Relaxed structures from a DFT study of an adlayer of atomic Ti on Al-terminated γ-TiAl(110)

They can include metastable forms and reference structures, such as a clean host or a free molecule. Learned potentials proposed many of the starting structures, and made any amorphous part.

A slab (48 Al and 48 Ti atoms, net moment 2.9 μB), relaxed in rev-vdW-DF2 with the first 48 atoms held:
96
Lattice="12.1905 0 0 -4.0635 11.2331 0 0 0 25" pbc="T T F"
Al 0 1.404 6
Al 4.064 1.404 6
Al 8.127 1.404 6
Al 0 4.212 6
Al 4.064 4.212 6
Al 8.127 4.212 6
Al 0 7.021 6
Al 4.064 7.021 6
Al 8.127 7.021 6
Al 0 9.829 6
Al 4.064 9.829 6
Al 8.127 9.829 6
Ti 2.032 0 7.404
Ti 6.095 0 7.404
Ti 10.159 0 7.404
Ti 2.032 2.808 7.404
Ti 6.095 2.808 7.404
Ti 10.159 2.808 7.404
Ti -2.032 5.617 7.404
Ti 2.032 5.617 7.404
Ti 6.095 5.617 7.404
Ti -2.032 8.425 7.404
Ti 2.032 8.425 7.404
Ti 6.095 8.425 7.404
Al 0 1.404 8.808
Al 4.064 1.404 8.808
Al 8.127 1.404 8.808
Al 0 4.212 8.808
Al 4.064 4.212 8.808
Al 8.127 4.212 8.808
Al 0 7.021 8.808
Al 4.064 7.021 8.808
Al 8.127 7.021 8.808
Al 0 9.829 8.808
Al 4.064 9.829 8.808
Al 8.127 9.829 8.808
Ti 2.032 0 10.212
Ti 6.095 0 10.212
Ti 10.159 0 10.212
Ti 2.032 2.808 10.212
Ti 6.095 2.808 10.212
Ti 10.159 2.808 10.212
Ti -2.032 5.617 10.212
Ti 2.032 5.617 10.212
Ti 6.095 5.617 10.212
Ti -2.032 8.425 10.212
Ti 2.032 8.425 10.212
Ti 6.095 8.425 10.212
Al 0.002 1.412 11.602
Al 4.066 1.397 11.593
Al 8.123 1.394 11.591
Al -0.001 4.213 11.604
Al 4.069 4.222 11.597
Al 8.12 4.215 11.588
Al 0.007 7.021 11.623
Al 4.052 7.03 11.623
Al 8.13 7.032 11.608
Al 0.004 9.818 11.619
Al 4.058 9.821 11.62
Al 8.13 9.828 11.61
Ti 2.055 2.81 12.943
Ti 10.137 2.807 12.94
Ti 2.014 0.017 12.998
Ti 10.183 0.016 12.999
Ti 6.092 2.806 12.986
Ti 2.038 5.612 13.023
Ti 6.114 5.625 12.986
Ti 10.129 5.602 12.997
Ti -2.005 8.422 13.02
Ti 6.072 8.435 13.019
Ti 2.028 11.215 12.998
Ti 2.03 8.418 13.055
Al 0.003 1.446 14.434
Al 4.082 1.377 14.383
Al 8.112 1.376 14.383
Al -0.014 4.175 14.398
Al 4.096 4.247 14.404
Al 8.097 4.235 14.386
Al -0.003 7 14.446
Al 8.14 7.017 14.418
Al 8.135 9.855 14.414
Al 4.045 7.02 14.473
Al -0.01 9.831 14.452
Al 4.074 9.835 14.45
Ti 6.096 0.037 15.616
Ti 2.014 0.044 15.709
Ti 10.185 0.049 15.704
Ti 2.161 2.796 15.667
Ti 6.099 2.797 15.659
Ti 10.034 2.816 15.657
Ti 1.965 5.503 15.681
Ti -1.991 5.557 15.71
Ti 6.102 5.636 15.661
Ti -2.065 8.429 15.677
Ti 6.145 8.443 15.669
Ti -0.004 2.865 16.778

A slab (48 Al and 48 Ti atoms, net moment 3.1 μB), relaxed in rev-vdW-DF2 with the first 48 atoms held:
96
Lattice="12.1905 0 0 -4.0635 11.2331 0 0 0 25" pbc="T T F"
Al 0 1.404 6
Al 4.064 1.404 6
Al 8.127 1.404 6
Al 0 4.212 6
Al 4.064 4.212 6
Al 8.127 4.212 6
Al 0 7.021 6
Al 4.064 7.021 6
Al 8.127 7.021 6
Al 0 9.829 6
Al 4.064 9.829 6
Al 8.127 9.829 6
Ti 2.032 0 7.404
Ti 6.095 0 7.404
Ti 10.159 0 7.404
Ti 2.032 2.808 7.404
Ti 6.095 2.808 7.404
Ti 10.159 2.808 7.404
Ti -2.032 5.617 7.404
Ti 2.032 5.617 7.404
Ti 6.095 5.617 7.404
Ti -2.032 8.425 7.404
Ti 2.032 8.425 7.404
Ti 6.095 8.425 7.404
Al 0 1.404 8.808
Al 4.064 1.404 8.808
Al 8.127 1.404 8.808
Al 0 4.212 8.808
Al 4.064 4.212 8.808
Al 8.127 4.212 8.808
Al 0 7.021 8.808
Al 4.064 7.021 8.808
Al 8.127 7.021 8.808
Al 0 9.829 8.808
Al 4.064 9.829 8.808
Al 8.127 9.829 8.808
Ti 2.032 0 10.212
Ti 6.095 0 10.212
Ti 10.159 0 10.212
Ti 2.032 2.808 10.212
Ti 6.095 2.808 10.212
Ti 10.159 2.808 10.212
Ti -2.032 5.617 10.212
Ti 2.032 5.617 10.212
Ti 6.095 5.617 10.212
Ti -2.032 8.425 10.212
Ti 2.032 8.425 10.212
Ti 6.095 8.425 10.212
Al -0.001 1.411 11.594
Al 4.085 1.408 11.635
Al 8.106 1.406 11.633
Al 0.002 4.207 11.603
Al 4.069 4.205 11.623
Al 8.12 4.203 11.61
Al 0.004 7.026 11.606
Al 4.062 7.018 11.616
Al 8.127 7.014 11.589
Al 0.011 9.832 11.622
Al 4.053 9.829 11.621
Al 8.127 9.831 11.586
Ti 2.034 2.816 12.997
Ti 6.102 2.814 13.04
Ti 10.147 2.817 13.006
Ti -2.011 5.622 12.97
Ti 2.014 5.619 12.997
Ti 6.092 5.612 13.005
Ti -2.057 8.418 12.968
Ti 2.038 8.419 13.027
Ti 6.118 8.414 12.972
Ti -2.023 11.228 12.973
Ti 6.085 11.224 12.969
Ti 2.033 11.227 13.05
Al -0.003 1.422 14.35
Al 8.136 7.013 14.348
Al 8.128 9.815 14.336
Al -0.013 4.228 14.416
Al 8.134 4.186 14.412
Al -0.018 7.028 14.435
Al -0.011 9.834 14.436
Al 4.073 9.828 14.437
Al 4.095 1.408 14.467
Al 8.098 1.392 14.477
Al 4.072 4.211 14.454
Al 4.079 7.009 14.461
Ti 6.211 5.655 15.646
Ti 2.027 8.399 15.628
Ti -2.149 11.208 15.639
Ti 6.207 11.204 15.629
Ti 1.99 2.814 15.665
Ti 10.191 2.792 15.704
Ti 2.021 5.62 15.671
Ti 10.067 5.642 15.658
Ti -2.153 8.421 15.762
Ti 6.223 8.416 15.765
Ti 8.127 7.043 17.108
Ti 8.128 9.77 17.112

A slab (48 Al and 48 Ti atoms, net moment 4.1 μB), relaxed in rev-vdW-DF2 with the first 48 atoms held:
96
Lattice="12.1905 0 0 -4.0635 11.2331 0 0 0 25" pbc="T T F"
Al 0 1.404 6
Al 4.064 1.404 6
Al 8.127 1.404 6
Al 0 4.212 6
Al 4.064 4.212 6
Al 8.127 4.212 6
Al 0 7.021 6
Al 4.064 7.021 6
Al 8.127 7.021 6
Al 0 9.829 6
Al 4.064 9.829 6
Al 8.127 9.829 6
Ti 2.032 0 7.404
Ti 6.095 0 7.404
Ti 10.159 0 7.404
Ti 2.032 2.808 7.404
Ti 6.095 2.808 7.404
Ti 10.159 2.808 7.404
Ti -2.032 5.617 7.404
Ti 2.032 5.617 7.404
Ti 6.095 5.617 7.404
Ti -2.032 8.425 7.404
Ti 2.032 8.425 7.404
Ti 6.095 8.425 7.404
Al 0 1.404 8.808
Al 4.064 1.404 8.808
Al 8.127 1.404 8.808
Al 0 4.212 8.808
Al 4.064 4.212 8.808
Al 8.127 4.212 8.808
Al 0 7.021 8.808
Al 4.064 7.021 8.808
Al 8.127 7.021 8.808
Al 0 9.829 8.808
Al 4.064 9.829 8.808
Al 8.127 9.829 8.808
Ti 2.032 0 10.212
Ti 6.095 0 10.212
Ti 10.159 0 10.212
Ti 2.032 2.808 10.212
Ti 6.095 2.808 10.212
Ti 10.159 2.808 10.212
Ti -2.032 5.617 10.212
Ti 2.032 5.617 10.212
Ti 6.095 5.617 10.212
Ti -2.032 8.425 10.212
Ti 2.032 8.425 10.212
Ti 6.095 8.425 10.212
Al -0.008 1.409 11.616
Al 4.062 1.415 11.603
Al 8.136 1.411 11.622
Al -0.008 4.203 11.612
Al 4.064 4.203 11.606
Al 8.134 4.204 11.621
Al 0 7.019 11.59
Al 4.07 7.031 11.604
Al 8.122 7.022 11.615
Al -0.001 9.826 11.596
Al 4.066 9.83 11.611
Al 8.127 9.826 11.612
Ti 10.163 0 13.009
Ti 2 2.811 13.021
Ti 6.116 2.805 13.017
Ti 2.054 5.626 12.963
Ti 6.073 5.623 12.992
Ti 10.158 5.612 12.998
Ti -2.036 8.421 12.984
Ti 2.035 8.428 12.982
Ti 6.1 8.43 13.034
Ti -2.011 11.225 12.985
Ti 2.007 11.23 12.983
Ti 10.166 2.805 13.052
Al 0.006 7.012 14.336
Al -0.001 1.392 14.44
Al 4.058 1.418 14.394
Al 8.133 1.407 14.44
Al 0.006 4.201 14.418
Al 4.044 4.216 14.413
Al 8.14 4.215 14.448
Al 4.053 7.041 14.432
Al -0.002 9.834 14.387
Al 4.031 9.823 14.443
Al 8.164 9.816 14.447
Al 8.14 7.022 14.454
Ti 6.088 5.616 15.626
Ti 6.096 11.162 15.609
Ti 2.056 0.038 15.677
Ti 6.074 0.047 15.66
Ti 2.057 2.778 15.709
Ti 6.055 2.81 15.686
Ti 1.956 5.643 15.665
Ti -1.932 5.651 15.665
Ti -1.92 8.379 15.705
Ti 1.918 8.383 15.704
Ti 6.093 8.45 15.721
Ti 0.01 6.974 17.06

A slab (48 Al and 52 Ti atoms, net moment 0.8 μB), relaxed in rev-vdW-DF2 with the first 48 atoms held:
100
Lattice="12.1905 0 0 -4.0635 11.2331 0 0 0 25" pbc="T T F"
Al 0 1.404 6
Al 4.064 1.404 6
Al 8.127 1.404 6
Al 0 4.212 6
Al 4.064 4.212 6
Al 8.127 4.212 6
Al 0 7.021 6
Al 4.064 7.021 6
Al 8.127 7.021 6
Al 0 9.829 6
Al 4.064 9.829 6
Al 8.127 9.829 6
Ti 2.032 0 7.404
Ti 6.095 0 7.404
Ti 10.159 0 7.404
Ti 2.032 2.808 7.404
Ti 6.095 2.808 7.404
Ti 10.159 2.808 7.404
Ti -2.032 5.617 7.404
Ti 2.032 5.617 7.404
Ti 6.095 5.617 7.404
Ti -2.032 8.425 7.404
Ti 2.032 8.425 7.404
Ti 6.095 8.425 7.404
Al 0 1.404 8.808
Al 4.064 1.404 8.808
Al 8.127 1.404 8.808
Al 0 4.212 8.808
Al 4.064 4.212 8.808
Al 8.127 4.212 8.808
Al 0 7.021 8.808
Al 4.064 7.021 8.808
Al 8.127 7.021 8.808
Al 0 9.829 8.808
Al 4.064 9.829 8.808
Al 8.127 9.829 8.808
Ti 2.032 0 10.212
Ti 6.095 0 10.212
Ti 10.159 0 10.212
Ti 2.032 2.808 10.212
Ti 6.095 2.808 10.212
Ti 10.159 2.808 10.212
Ti -2.032 5.617 10.212
Ti 2.032 5.617 10.212
Ti 6.095 5.617 10.212
Ti -2.032 8.425 10.212
Ti 2.032 8.425 10.212
Ti 6.095 8.425 10.212
Al 0.007 1.396 11.596
Al 4.066 1.393 11.616
Al 8.116 1.391 11.606
Al 0.011 4.225 11.606
Al 4.061 4.224 11.616
Al 8.12 4.221 11.596
Al 0.004 7.023 11.63
Al 4.061 7.024 11.631
Al 8.127 7.019 11.607
Al 0.002 9.826 11.631
Al 4.06 9.827 11.63
Al 8.128 9.83 11.607
Ti 10.159 2.808 12.932
Ti 2.032 0.002 13.005
Ti 10.155 0.004 13.002
Ti 2.046 2.807 12.98
Ti 6.081 2.81 12.98
Ti -2.028 5.613 13.002
Ti 2.032 5.625 13.041
Ti 6.095 5.615 13.005
Ti -2.036 8.424 13.007
Ti 2.032 8.425 13.039
Ti 6.1 8.426 13.007
Ti 2.031 11.225 13.042
Al -0.007 1.421 14.36
Al 8.12 1.384 14.416
Al 0.007 4.233 14.415
Al 8.134 4.195 14.36
Al 8.128 6.999 14.378
Al 8.127 9.85 14.378
Al 4.067 1.393 14.459
Al 4.059 4.224 14.459
Al -0.025 7.03 14.484
Al 4.093 7.025 14.487
Al -0.029 9.824 14.487
Al 4.088 9.819 14.484
Ti 10.159 2.808 15.57
Ti 1.968 2.788 15.651
Ti 6.159 2.829 15.651
Ti 2.032 5.656 15.73
Ti 2.032 8.424 15.709
Ti 2.031 11.194 15.73
Ti 1.879 0.042 15.803
Ti 10.303 0.029 15.815
Ti 6.248 5.574 15.803
Ti 10.015 5.587 15.815
Ti -2.21 8.425 15.783
Ti 6.274 8.425 15.783
Ti -0.046 1.524 17.114
Ti 8.174 4.092 17.114
Ti 8.133 6.939 17.183
Ti 8.122 9.91 17.183

A slab (48 Al and 52 Ti atoms, net moment 1.4 μB), relaxed in rev-vdW-DF2 with the first 48 atoms held:
100
Lattice="12.1905 0 0 -4.0635 11.2331 0 0 0 25" pbc="T T F"
Al 0 1.404 6
Al 4.064 1.404 6
Al 8.127 1.404 6
Al 0 4.212 6
Al 4.064 4.212 6
Al 8.127 4.212 6
Al 0 7.021 6
Al 4.064 7.021 6
Al 8.127 7.021 6
Al 0 9.829 6
Al 4.064 9.829 6
Al 8.127 9.829 6
Ti 2.032 0 7.404
Ti 6.095 0 7.404
Ti 10.159 0 7.404
Ti 2.032 2.808 7.404
Ti 6.095 2.808 7.404
Ti 10.159 2.808 7.404
Ti -2.032 5.617 7.404
Ti 2.032 5.617 7.404
Ti 6.095 5.617 7.404
Ti -2.032 8.425 7.404
Ti 2.032 8.425 7.404
Ti 6.095 8.425 7.404
Al 0 1.404 8.808
Al 4.064 1.404 8.808
Al 8.127 1.404 8.808
Al 0 4.212 8.808
Al 4.064 4.212 8.808
Al 8.127 4.212 8.808
Al 0 7.021 8.808
Al 4.064 7.021 8.808
Al 8.127 7.021 8.808
Al 0 9.829 8.808
Al 4.064 9.829 8.808
Al 8.127 9.829 8.808
Ti 2.032 0 10.212
Ti 6.095 0 10.212
Ti 10.159 0 10.212
Ti 2.032 2.808 10.212
Ti 6.095 2.808 10.212
Ti 10.159 2.808 10.212
Ti -2.032 5.617 10.212
Ti 2.032 5.617 10.212
Ti 6.095 5.617 10.212
Ti -2.032 8.425 10.212
Ti 2.032 8.425 10.212
Ti 6.095 8.425 10.212
Al -0.001 1.411 11.598
Al 4.074 1.413 11.645
Al 8.116 1.409 11.641
Al 0.012 4.201 11.592
Al 4.069 4.203 11.646
Al 8.109 4.197 11.626
Al 0.019 7.035 11.587
Al 4.063 7.02 11.635
Al 8.111 7.012 11.593
Al 0.01 9.841 11.615
Al 4.068 9.83 11.634
Al 8.114 9.826 11.589
Ti -1.992 5.619 12.911
Ti -2.045 8.432 12.92
Ti 6.097 0.005 13.045
Ti 2.041 2.808 13.01
Ti 10.141 2.808 13.006
Ti 2.009 5.633 13.004
Ti 6.076 5.607 13.03
Ti 2.056 8.432 13.022
Ti 6.089 8.416 13.024
Ti -2.06 11.229 12.983
Ti 6.123 11.222 12.988
Ti 6.099 2.801 13.121
Al -0.008 4.22 14.349
Al 8.153 6.973 14.344
Al -0.003 1.404 14.359
Al 8.16 4.196 14.429
Al -0.017 7.077 14.358
Al 8.132 9.809 14.355
Al -0.03 9.858 14.438
Al 4.031 1.426 14.483
Al 8.162 1.388 14.478
Al 4.032 4.23 14.491
Al 4.061 7.012 14.539
Al 4.096 9.819 14.518
Ti -1.939 5.636 15.622
Ti -2.126 8.403 15.637
Ti 6.092 0.027 15.657
Ti 6.212 5.612 15.669
Ti 1.93 8.437 15.716
Ti 1.867 0.015 15.776
Ti 1.832 2.846 15.777
Ti 10.326 2.788 15.789
Ti 1.806 5.683 15.818
Ti 6.323 8.34 15.841
Ti 6.281 11.189 15.763
Ti 8.353 6.912 17.108
Ti -0.232 7.116 17.13
Ti -0.005 1.395 17.168
Ti -0.089 4.304 17.164
Ti 8.217 9.732 17.171

A slab (48 Al and 52 Ti atoms, net moment 0.4 μB), relaxed in rev-vdW-DF2 with the first 48 atoms held:
100
Lattice="12.1905 0 0 -4.0635 11.2331 0 0 0 25" pbc="T T F"
Al 0 1.404 6
Al 4.064 1.404 6
Al 8.127 1.404 6
Al 0 4.212 6
Al 4.064 4.212 6
Al 8.127 4.212 6
Al 0 7.021 6
Al 4.064 7.021 6
Al 8.127 7.021 6
Al 0 9.829 6
Al 4.064 9.829 6
Al 8.127 9.829 6
Ti 2.032 0 7.404
Ti 6.095 0 7.404
Ti 10.159 0 7.404
Ti 2.032 2.808 7.404
Ti 6.095 2.808 7.404
Ti 10.159 2.808 7.404
Ti -2.032 5.617 7.404
Ti 2.032 5.617 7.404
Ti 6.095 5.617 7.404
Ti -2.032 8.425 7.404
Ti 2.032 8.425 7.404
Ti 6.095 8.425 7.404
Al 0 1.404 8.808
Al 4.064 1.404 8.808
Al 8.127 1.404 8.808
Al 0 4.212 8.808
Al 4.064 4.212 8.808
Al 8.127 4.212 8.808
Al 0 7.021 8.808
Al 4.064 7.021 8.808
Al 8.127 7.021 8.808
Al 0 9.829 8.808
Al 4.064 9.829 8.808
Al 8.127 9.829 8.808
Ti 2.032 0 10.212
Ti 6.095 0 10.212
Ti 10.159 0 10.212
Ti 2.032 2.808 10.212
Ti 6.095 2.808 10.212
Ti 10.159 2.808 10.212
Ti -2.032 5.617 10.212
Ti 2.032 5.617 10.212
Ti 6.095 5.617 10.212
Ti -2.032 8.425 10.212
Ti 2.032 8.425 10.212
Ti 6.095 8.425 10.212
Al 0.008 1.417 11.612
Al 4.063 1.409 11.626
Al 8.121 1.417 11.61
Al 0 4.208 11.626
Al 4.056 4.199 11.612
Al 8.133 4.2 11.61
Al 0 7.028 11.635
Al 4.045 7.021 11.597
Al 8.145 7.021 11.598
Al 0 9.822 11.635
Al 4.046 9.829 11.598
Al 8.146 9.829 11.597
Ti 10.161 0.011 12.944
Ti 6.093 5.606 12.944
Ti 6.095 8.425 12.906
Ti 2.04 0.005 13.008
Ti 6.086 0.005 13.007
Ti 2.032 2.808 13.033
Ti 6.092 2.809 13.035
Ti 10.162 2.808 13.035
Ti -2.023 5.611 13.007
Ti 2.024 5.612 13.008
Ti -2.025 8.425 13.053
Ti 2.025 8.425 13.052
Al -0.005 1.429 14.426
Al 8.134 1.416 14.415
Al 4.069 4.187 14.426
Al 8.12 4.2 14.415
Al 4.082 7.013 14.37
Al 8.109 7.012 14.37
Al 4.082 9.837 14.37
Al 8.109 9.837 14.37
Al 4.064 1.381 14.496
Al 0 4.235 14.496
Al 0 7.036 14.521
Al 0 9.814 14.521
Ti 6.093 5.628 15.607
Ti 6.098 11.222 15.607
Ti 2.032 2.808 15.735
Ti 2.137 5.675 15.702
Ti 10.055 5.663 15.699
Ti 6.095 8.425 15.668
Ti -2.137 11.175 15.702
Ti 2.136 11.187 15.699
Ti 6.116 2.773 15.78
Ti 10.137 2.843 15.779
Ti -2.243 8.424 15.886
Ti 2.243 8.426 15.886
Ti 7.913 7.05 17.146
Ti 4.276 7.058 17.148
Ti 4.277 9.8 17.146
Ti 7.915 9.791 17.148

A slab (48 Al and 54 Ti atoms, net moment 1.5 μB), relaxed in rev-vdW-DF2 with the first 48 atoms held:
102
Lattice="12.1905 0 0 -4.0635 11.2331 0 0 0 25" pbc="T T F"
Al 0 1.404 6
Al 4.064 1.404 6
Al 8.127 1.404 6
Al 0 4.212 6
Al 4.064 4.212 6
Al 8.127 4.212 6
Al 0 7.021 6
Al 4.064 7.021 6
Al 8.127 7.021 6
Al 0 9.829 6
Al 4.064 9.829 6
Al 8.127 9.829 6
Ti 2.032 0 7.404
Ti 6.095 0 7.404
Ti 10.159 0 7.404
Ti 2.032 2.808 7.404
Ti 6.095 2.808 7.404
Ti 10.159 2.808 7.404
Ti -2.032 5.617 7.404
Ti 2.032 5.617 7.404
Ti 6.095 5.617 7.404
Ti -2.032 8.425 7.404
Ti 2.032 8.425 7.404
Ti 6.095 8.425 7.404
Al 0 1.404 8.808
Al 4.064 1.404 8.808
Al 8.127 1.404 8.808
Al 0 4.212 8.808
Al 4.064 4.212 8.808
Al 8.127 4.212 8.808
Al 0 7.021 8.808
Al 4.064 7.021 8.808
Al 8.127 7.021 8.808
Al 0 9.829 8.808
Al 4.064 9.829 8.808
Al 8.127 9.829 8.808
Ti 2.032 0 10.212
Ti 6.095 0 10.212
Ti 10.159 0 10.212
Ti 2.032 2.808 10.212
Ti 6.095 2.808 10.212
Ti 10.159 2.808 10.212
Ti -2.032 5.617 10.212
Ti 2.032 5.617 10.212
Ti 6.095 5.617 10.212
Ti -2.032 8.425 10.212
Ti 2.032 8.425 10.212
Ti 6.095 8.425 10.212
Al 0.011 1.398 11.6
Al 4.065 1.404 11.636
Al 8.116 1.394 11.62
Al 0.024 4.216 11.596
Al 4.059 4.218 11.645
Al 8.108 4.207 11.602
Al 0.019 7.026 11.603
Al 4.067 7.015 11.645
Al 8.104 7.016 11.596
Al 0.011 9.839 11.62
Al 4.062 9.829 11.636
Al 8.117 9.836 11.6
Ti 10.173 2.798 12.935
Ti -2.031 5.617 12.902
Ti -2.046 8.435 12.935
Ti 2.037 0.003 13.005
Ti 2.037 2.81 13.02
Ti 6.081 2.806 13.023
Ti 2.046 8.427 13.023
Ti 6.091 8.423 13.02
Ti 6.09 11.231 13.005
Ti 6.096 -0.001 13.054
Ti 2.042 5.629 13.059
Ti 6.085 5.604 13.059
Al -0.004 1.395 14.365
Al 8.145 1.381 14.449
Al -0.012 4.236 14.361
Al 8.163 4.173 14.378
Al 8.139 6.996 14.36
Al -0.036 7.059 14.379
Al 8.132 9.839 14.364
Al -0.018 9.852 14.449
Al 4.05 1.431 14.523
Al 4.077 9.802 14.523
Al 4.045 4.229 14.565
Al 4.083 7.005 14.565
Ti -2.032 5.617 15.645
Ti 6.199 2.837 15.709
Ti 10.259 2.793 15.652
Ti -2.133 8.44 15.653
Ti 1.928 8.395 15.71
Ti 1.872 0.05 15.809
Ti 6.095 0 15.761
Ti 1.814 2.857 15.816
Ti 6.315 8.376 15.816
Ti 6.255 11.183 15.809
Ti 6.343 5.555 15.89
Ti 1.784 5.677 15.892
Ti -0.061 1.423 17.175
Ti 8.376 4.14 17.15
Ti -0.248 4.293 17.166
Ti 8.373 6.94 17.168
Ti -0.248 7.091 17.15
Ti 8.187 9.811 17.176

A slab (48 Al and 54 Ti atoms, net moment 1.1 μB), relaxed in rev-vdW-DF2 with the first 48 atoms held:
102
Lattice="12.1905 0 0 -4.0635 11.2331 0 0 0 25" pbc="T T F"
Al 0 1.404 6
Al 4.064 1.404 6
Al 8.127 1.404 6
Al 0 4.212 6
Al 4.064 4.212 6
Al 8.127 4.212 6
Al 0 7.021 6
Al 4.064 7.021 6
Al 8.127 7.021 6
Al 0 9.829 6
Al 4.064 9.829 6
Al 8.127 9.829 6
Ti 2.032 0 7.404
Ti 6.095 0 7.404
Ti 10.159 0 7.404
Ti 2.032 2.808 7.404
Ti 6.095 2.808 7.404
Ti 10.159 2.808 7.404
Ti -2.032 5.617 7.404
Ti 2.032 5.617 7.404
Ti 6.095 5.617 7.404
Ti -2.032 8.425 7.404
Ti 2.032 8.425 7.404
Ti 6.095 8.425 7.404
Al 0 1.404 8.808
Al 4.064 1.404 8.808
Al 8.127 1.404 8.808
Al 0 4.212 8.808
Al 4.064 4.212 8.808
Al 8.127 4.212 8.808
Al 0 7.021 8.808
Al 4.064 7.021 8.808
Al 8.127 7.021 8.808
Al 0 9.829 8.808
Al 4.064 9.829 8.808
Al 8.127 9.829 8.808
Ti 2.032 0 10.212
Ti 6.095 0 10.212
Ti 10.159 0 10.212
Ti 2.032 2.808 10.212
Ti 6.095 2.808 10.212
Ti 10.159 2.808 10.212
Ti -2.032 5.617 10.212
Ti 2.032 5.617 10.212
Ti 6.095 5.617 10.212
Ti -2.032 8.425 10.212
Ti 2.032 8.425 10.212
Ti 6.095 8.425 10.212
Al -0.001 1.408 11.589
Al 4.082 1.417 11.633
Al 8.109 1.401 11.638
Al 0.023 4.207 11.587
Al 8.1 4.201 11.617
Al 0.028 7.032 11.593
Al 8.101 7.016 11.599
Al 0.022 9.836 11.605
Al 8.102 9.82 11.592
Al 4.073 4.214 11.653
Al 4.062 7.023 11.659
Al 4.062 9.823 11.651
Ti 2.004 0.002 12.925
Ti 10.144 2.795 12.939
Ti -2.012 5.615 12.896
Ti -2.029 8.427 12.904
Ti 2.062 2.81 13.019
Ti 2.021 5.635 13.03
Ti 6.099 11.22 13.011
Ti 6.113 0.005 13.053
Ti 6.074 2.811 13.106
Ti 6.092 5.611 13.061
Ti 2.046 8.437 13.073
Ti 6.074 8.417 13.067
Al 0.013 1.386 14.333
Al 0.005 4.22 14.332
Al 8.169 4.154 14.398
Al 8.164 6.988 14.361
Al -0.027 7.054 14.367
Al 8.136 9.802 14.36
Al -0.047 9.864 14.374
Al 4.035 1.433 14.463
Al 8.13 1.381 14.523
Al 4.055 4.246 14.541
Al 4.063 7.006 14.635
Al 4.072 9.805 14.606
Ti 1.934 0.024 15.649
Ti 10.316 2.751 15.631
Ti -1.997 5.582 15.623
Ti -2.051 8.438 15.653
Ti 1.888 11.193 15.702
Ti 1.815 2.867 15.829
Ti 6.36 5.536 15.806
Ti 1.779 5.665 15.839
Ti 6.306 11.16 15.826
Ti 6.352 8.335 15.869
Ti 1.759 8.473 15.907
Ti -0.268 9.895 17.14
Ti 0.008 1.389 17.157
Ti 8.629 4.073 17.162
Ti -0.222 4.227 17.161
Ti 8.396 6.882 17.166
Ti -0.289 7.093 17.186
Ti 8.362 9.792 17.173

A slab (48 Al and 54 Ti atoms, net moment 0.4 μB), relaxed in rev-vdW-DF2 with the first 48 atoms held:
102
Lattice="12.1905 0 0 -4.0635 11.2331 0 0 0 25" pbc="T T F"
Al 0 1.404 6
Al 4.064 1.404 6
Al 8.127 1.404 6
Al 0 4.212 6
Al 4.064 4.212 6
Al 8.127 4.212 6
Al 0 7.021 6
Al 4.064 7.021 6
Al 8.127 7.021 6
Al 0 9.829 6
Al 4.064 9.829 6
Al 8.127 9.829 6
Ti 2.032 0 7.404
Ti 6.095 0 7.404
Ti 10.159 0 7.404
Ti 2.032 2.808 7.404
Ti 6.095 2.808 7.404
Ti 10.159 2.808 7.404
Ti -2.032 5.617 7.404
Ti 2.032 5.617 7.404
Ti 6.095 5.617 7.404
Ti -2.032 8.425 7.404
Ti 2.032 8.425 7.404
Ti 6.095 8.425 7.404
Al 0 1.404 8.808
Al 4.064 1.404 8.808
Al 8.127 1.404 8.808
Al 0 4.212 8.808
Al 4.064 4.212 8.808
Al 8.127 4.212 8.808
Al 0 7.021 8.808
Al 4.064 7.021 8.808
Al 8.127 7.021 8.808
Al 0 9.829 8.808
Al 4.064 9.829 8.808
Al 8.127 9.829 8.808
Ti 2.032 0 10.212
Ti 6.095 0 10.212
Ti 10.159 0 10.212
Ti 2.032 2.808 10.212
Ti 6.095 2.808 10.212
Ti 10.159 2.808 10.212
Ti -2.032 5.617 10.212
Ti 2.032 5.617 10.212
Ti 6.095 5.617 10.212
Ti -2.032 8.425 10.212
Ti 2.032 8.425 10.212
Ti 6.095 8.425 10.212
Al -0.001 1.425 11.61
Al 4.058 1.409 11.607
Al 8.133 1.424 11.607
Al 0.001 4.216 11.644
Al 4.053 4.202 11.611
Al 8.137 4.207 11.626
Al 4.044 7.019 11.605
Al 8.143 7.016 11.615
Al -0.004 9.811 11.626
Al 4.053 9.822 11.595
Al 8.141 9.817 11.599
Al 0.002 7.024 11.651
Ti 10.167 0.008 12.941
Ti 6.099 8.423 12.915
Ti 6.103 0.003 12.957
Ti 2.028 2.804 13.021
Ti 6.095 2.801 13.011
Ti -2.02 5.623 13.041
Ti 2.03 5.61 13.034
Ti 6.082 5.601 12.959
Ti -2.045 11.229 12.967
Ti 10.166 2.818 13.062
Ti -2.023 8.419 13.076
Ti 2.019 8.43 13.066
Al -0.004 1.442 14.436
Al 4.056 1.358 14.386
Al 8.142 1.429 14.417
Al 4.07 4.176 14.389
Al 4.08 7.029 14.381
Al 8.085 7.002 14.412
Al 4.08 9.847 14.364
Al 8.111 9.832 14.381
Al 0.017 4.237 14.549
Al 8.108 4.207 14.458
Al -0.003 9.808 14.505
Al 0.021 7.025 14.576
Ti 10.162 0.01 15.599
Ti -2.08 11.207 15.637
Ti 2.078 11.222 15.612
Ti 5.996 5.596 15.697
Ti 10.05 5.668 15.739
Ti 6.079 8.451 15.682
Ti 5.945 2.727 15.842
Ti 2.203 2.765 15.836
Ti 10.148 2.848 15.801
Ti 2.255 5.625 15.829
Ti -2.27 8.418 15.93
Ti 2.274 8.454 15.911
Ti 4.077 1.214 17.128
Ti 4.244 9.932 17.127
Ti 4.118 4.122 17.2
Ti 4.284 7.086 17.186
Ti 7.886 7.088 17.195
Ti 7.921 9.845 17.154
